Computed properties of LaSnSbS6 (P312)

LaSnSbS6 was modelled from LaSnSbO6 (P312; itself a constructed crystal) by replacing O by S.

How was it computed?
Structure relaxed by r2SCAN in our DFT code. Relaxed separately: the hybrid HSE06 (our DFT code), PBEsol (our DFT code) and the machine-learned potential MACE-MPA-0.

Computing times, on virtual CPUs of a shared AMD EPYC server
Method | k-points | One run
r2SCAN (our DFT code) | 6×6×5 | 75 s on 1 CPU
PBEsol (our DFT code) | 6×6×5 | 52 s on 1 CPU
TASK (VASP) | 6×6×5 | not given
DD-RSH-CAM (VASP) | 3×3×3 | not given
HSE06 (our DFT code) | 3×3×3 | 87 s on 1 CPU
MACE-MPA-0 | n/a | under 1 s on 1 CPU
One run is the wall time to compute the 9-atom cell from scratch, at fixed geometry with those k-points, plus any analysis of its bands, orbitals and charges, which differs between methods. One run of DD-RSH-CAM (VASP) leaves out the run for its permittivity. Semilocal runs correct the energies, forces and stresses of HSE06 (our DFT code) for a coarse k-mesh, and a single run's time leaves them out.

Spin-orbit coupling is left out of the properties listed below, though the crystal holds Sb. The formation energy's elemental references include the S8 molecule. The HSE06 k-mesh is coarse, which can put its gap about 0.05 eV off.

Where are the atoms?
Trigonal, P312 (No. 149), with a = 6.462 Å, c = 6.349 Å
S 6l (0.3702, 0.0040, 0.268)
Sn 1d (1/3, 2/3, 1/2)
Sb 1f (2/3, 1/3, 1/2)
La 1a (0, 0, 0)

La has 6 S at 2.92 Å; Sn has 6 S at 2.54 Å; Sb has 6 S at 2.51 Å.

What does the calculation predict?
Property | r2SCAN | HSE06 | PBEsol | MACE-MPA-0
Band gap (eV) | 1.11 | 1.76 | 0.72 | n/a
Formation energy (eV/atom) | −0.849 | −0.760 | −0.700 | −0.629
Volume per atom (Å³) | 25.51 | 25.32 | 24.92 | 25.50
Bulk modulus (GPa) | n/a | n/a | 63 | 54
Harmonic-mean electron mass (m_e) | n/a | 0.671 | n/a | n/a
Harmonic-mean hole mass (m_e) | 1.46 | 1.40 | 1.39 | n/a
Shear modulus (GPa) | n/a | n/a | 19 | 13
Debye temperature from elasticity (K) | n/a | n/a | 243 | 206
Highest TO phonon at Γ (cm⁻¹) | 341 | n/a | 331 | 296

In r2SCAN the gap is indirect; the valence edge is mainly S p; the conduction edge is mainly S p, Sb s and La d.

What is known of its stability?
At 0 K, r2SCAN finds no imaginary vibration at the zone centre, though MACE-MPA-0 finds a vibration that is very soft or unstable.